Relaxed structures: P63/mmc Zr(10-10) on Pmmn Cu3Ge(001)

4 cells of Zr(10-10) on 3 of Cu3Ge(001), with [0001] along [010]; the film is strained by +1.5% and −3.6% in the plane and +1.2% along its normal. The learned potential PET-MAD placed the film on the substrate, for up to three pairs of terminations. DFT then relaxed up to 6 Å on each side of the interface, with the rest of the substrate held and the rest of the film rigid, and the same atoms of each slab alone.

The interface (Cu54Ge18Zr40), relaxed in r2SCAN+rVV10:
112
Lattice="0 5.2182 0 -12.4728 0 0 0 0 40.32" pbc="T T F"
Ge -10.395 0.001 7.308
Ge -6.237 0.001 7.308
Ge -2.079 0.001 7.308
Cu -10.394 2.61 7.405
Cu -6.237 2.61 7.405
Cu -2.079 2.61 7.405
Cu -8.315 1.285 7.989
Cu -4.157 1.285 7.989
Cu 0 1.285 7.989
Cu -8.316 3.938 7.991
Cu -4.158 3.938 7.991
Cu 0 3.938 7.991
Cu -10.395 1.285 9.54
Cu -6.237 1.285 9.54
Cu -2.079 1.285 9.54
Cu -10.395 3.937 9.54
Cu -6.237 3.937 9.54
Cu -2.079 3.937 9.54
Cu -8.317 0.004 10.243
Cu -4.159 0.004 10.243
Cu -0.002 0.004 10.243
Ge -12.471 2.612 10.2
Ge -8.314 2.612 10.2
Ge -4.156 2.612 10.2
Cu -10.394 2.609 11.718
Cu -6.236 2.609 11.718
Cu -2.078 2.609 11.718
Ge -10.393 5.217 11.798
Ge -6.236 5.217 11.798
Ge -2.078 5.217 11.798
Cu -8.315 1.298 12.473
Cu -4.158 1.298 12.473
Cu 0 1.298 12.473
Cu -8.315 3.92 12.473
Cu -4.158 3.92 12.473
Cu 0 3.92 12.473
Cu -10.394 1.311 13.95
Cu -6.236 1.311 13.95
Cu -2.079 1.311 13.95
Cu -10.394 3.907 13.95
Cu -6.236 3.907 13.95
Cu -2.079 3.907 13.95
Cu -8.312 0.004 14.736
Cu -4.161 0.004 14.736
Ge -8.309 2.605 14.716
Ge -4.165 2.605 14.716
Ge 0 2.611 14.666
Cu 0 5.198 14.696
Cu -10.379 2.64 16.164
Cu -6.238 2.606 16.183
Cu -2.095 2.641 16.164
Ge -10.376 5.198 16.278
Ge -6.237 5.211 16.275
Ge -2.099 5.199 16.277
Cu -0.001 1.337 16.865
Cu -0.001 3.926 16.985
Cu -8.181 1.302 17.084
Cu -4.295 1.302 17.084
Cu -8.415 3.88 17.099
Cu -4.061 3.88 17.098
Cu -10.347 1.352 18.278
Cu -2.13 1.351 18.277
Cu -6.238 3.898 18.309
Cu -6.238 1.289 19.001
Cu -10.455 3.955 18.986
Cu -2.022 3.955 18.983
Cu -0.002 0.121 19.069
Ge -0.002 2.613 19.079
Cu -8.356 5.188 19.299
Cu -4.121 5.187 19.299
Ge -8.39 2.598 19.37
Ge -4.087 2.598 19.37
Zr -10.759 1.399 20.949
Zr -1.718 1.396 20.949
Zr -6.239 3.754 20.946
Zr -0.002 4.092 21.57
Zr -7.659 1.106 21.693
Zr -4.818 1.106 21.693
Zr -9.323 4.033 21.761
Zr -3.154 4.031 21.76
Zr -0.003 2.015 23.707
Zr -6.239 2.51 23.821
Zr -9.446 2.077 23.867
Zr -3.032 2.078 23.867
Zr -10.934 4.73 24.612
Zr -1.545 4.731 24.612
Zr -7.812 4.847 24.66
Zr -4.667 4.848 24.66
Zr -10.916 2.235 26.524
Zr -7.798 2.235 26.524
Zr -4.679 2.235 26.524
Zr -1.561 2.235 26.524
Zr -9.357 4.845 27.548
Zr -6.239 4.845 27.548
Zr -3.121 4.845 27.548
Zr -0.003 4.845 27.548
Zr -9.359 2.239 29.342
Zr -6.241 2.239 29.342
Zr -3.122 2.239 29.342
Zr -0.004 2.239 29.342
Zr -10.918 4.849 30.374
Zr -7.8 4.849 30.374
Zr -4.681 4.849 30.374
Zr -1.563 4.849 30.374
Zr -10.923 2.236 32.092
Zr -7.804 2.236 32.092
Zr -4.686 2.236 32.092
Zr -1.568 2.236 32.092
Zr -9.367 4.846 33.092
Zr -6.248 4.846 33.092
Zr -3.13 4.846 33.092
Zr -0.012 4.846 33.092

The strained slab of P63/mmc Zr(10-10) alone (Zr40), relaxed in r2SCAN+rVV10:
40
Lattice="0 5.2182 0 -12.4728 0 0 0 0 25.6" pbc="T T F"
Zr -10.922 2.127 6.779
Zr -7.806 2.123 6.794
Zr -4.686 2.125 6.78
Zr -1.569 2.128 6.795
Zr -9.368 4.737 7.738
Zr -6.245 4.735 7.731
Zr -3.132 4.737 7.737
Zr -0.007 4.734 7.731
Zr -9.359 2.127 9.477
Zr -6.237 2.126 9.466
Zr -3.122 2.127 9.477
Zr 0 2.125 9.467
Zr -10.918 4.734 10.538
Zr -7.799 4.735 10.534
Zr -4.682 4.734 10.537
Zr -1.563 4.733 10.533
Zr -10.917 2.123 12.304
Zr -7.799 2.123 12.304
Zr -4.681 2.123 12.304
Zr -1.562 2.123 12.304
Zr -9.358 4.732 13.329
Zr -6.24 4.732 13.329
Zr -3.122 4.732 13.329
Zr -0.004 4.732 13.329
Zr -9.36 2.127 15.123
Zr -6.242 2.127 15.123
Zr -3.123 2.127 15.123
Zr -0.005 2.127 15.123
Zr -10.919 4.737 16.154
Zr -7.801 4.737 16.154
Zr -4.683 4.737 16.154
Zr -1.564 4.737 16.154
Zr -10.924 2.124 17.872
Zr -7.805 2.124 17.872
Zr -4.687 2.124 17.872
Zr -1.569 2.124 17.872
Zr -9.368 4.734 18.873
Zr -6.25 4.734 18.873
Zr -3.131 4.734 18.873
Zr -0.013 4.734 18.873

The interface (Cu54Ge18Zr40), relaxed in r2SCAN+rVV10:
112
Lattice="0 5.2182 0 -12.4728 0 0 0 0 40.32" pbc="T T F"
Cu -10.394 1.308 7.312
Cu -6.237 1.308 7.312
Cu -2.079 1.308 7.312
Cu -10.395 3.91 7.311
Cu -6.237 3.91 7.311
Cu -2.08 3.91 7.311
Ge -8.316 2.611 7.665
Ge -4.158 2.611 7.665
Ge -0.001 2.611 7.665
Cu -8.315 0.002 7.826
Cu -4.157 0.002 7.826
Cu 0.001 0.002 7.826
Ge -10.395 0 9.453
Ge -6.237 0 9.453
Ge -2.079 0 9.453
Cu -10.397 2.61 9.462
Cu -6.239 2.61 9.462
Cu -2.081 2.61 9.462
Cu -8.317 1.315 10.075
Cu -4.16 1.315 10.075
Cu -0.002 1.315 10.075
Cu -8.319 3.904 10.075
Cu -4.161 3.904 10.075
Cu -0.004 3.904 10.075
Cu -10.395 1.303 11.624
Cu -6.237 1.303 11.624
Cu -2.08 1.303 11.624
Cu -10.396 3.916 11.622
Cu -6.238 3.916 11.622
Cu -2.081 3.916 11.622
Cu -8.315 0 12.334
Cu -4.158 0 12.334
Cu 0 0 12.334
Ge -8.315 2.609 12.291
Ge -4.158 2.609 12.291
Ge 0 2.609 12.291
Cu -10.394 2.609 13.819
Cu -6.236 2.609 13.819
Cu -2.079 2.609 13.819
Ge -10.394 0 13.861
Ge -6.236 0 13.861
Ge -2.079 0 13.861
Cu -8.315 1.298 14.562
Cu -4.134 1.302 14.616
Cu -0.024 1.303 14.615
Cu -8.316 3.912 14.562
Cu -4.126 3.91 14.627
Cu -0.031 3.911 14.627
Cu -10.41 1.304 16.009
Cu -6.22 1.306 16.011
Cu -10.415 3.913 16.009
Cu -6.215 3.915 16.006
Cu -2.078 1.341 16.132
Cu -2.078 3.872 16.169
Ge -8.314 2.601 16.714
Cu -8.315 5.204 16.757
Cu -12.427 0.008 16.879
Cu -4.202 0.007 16.879
Ge -12.468 2.603 16.895
Ge -4.16 2.603 16.893
Cu -10.384 2.606 18.155
Cu -6.239 2.618 18.155
Ge -2.077 0.035 18.254
Cu -8.309 1.323 18.895
Cu -8.314 3.835 18.898
Cu -2.074 2.64 19.014
Cu -12.322 1.317 19.236
Cu -4.303 1.318 19.234
Cu -12.337 3.939 19.166
Cu -4.282 3.939 19.167
Ge -10.24 5.194 19.413
Ge -6.382 5.189 19.412
Zr -10.022 2.562 20.85
Zr -6.599 2.561 20.849
Zr -2.075 0.182 20.895
Zr -3.497 2.8 21.533
Zr -0.65 2.803 21.535
Zr -8.31 5.121 21.625
Zr -11.512 5.125 21.877
Zr -5.109 5.122 21.876
Zr -8.307 2.199 23.592
Zr -2.068 1.615 23.817
Zr -11.351 2.092 23.823
Zr -5.262 2.091 23.823
Zr -3.633 4.483 24.608
Zr -0.505 4.486 24.614
Zr -9.84 4.682 24.652
Zr -6.773 4.681 24.652
Zr -9.864 1.972 26.5
Zr -6.746 1.972 26.5
Zr -3.628 1.972 26.5
Zr -0.509 1.972 26.5
Zr -11.424 4.582 27.525
Zr -8.306 4.582 27.525
Zr -5.187 4.582 27.525
Zr -2.069 4.582 27.525
Zr -11.425 1.976 29.319
Zr -8.307 1.976 29.319
Zr -5.189 1.976 29.319
Zr -2.071 1.976 29.319
Zr -9.866 4.587 30.35
Zr -6.748 4.587 30.35
Zr -3.63 4.587 30.35
Zr -0.511 4.587 30.35
Zr -9.871 1.973 32.068
Zr -6.753 1.973 32.068
Zr -3.634 1.973 32.068
Zr -0.516 1.973 32.068
Zr -11.433 4.584 33.069
Zr -8.315 4.584 33.069
Zr -5.197 4.584 33.069
Zr -2.079 4.584 33.069
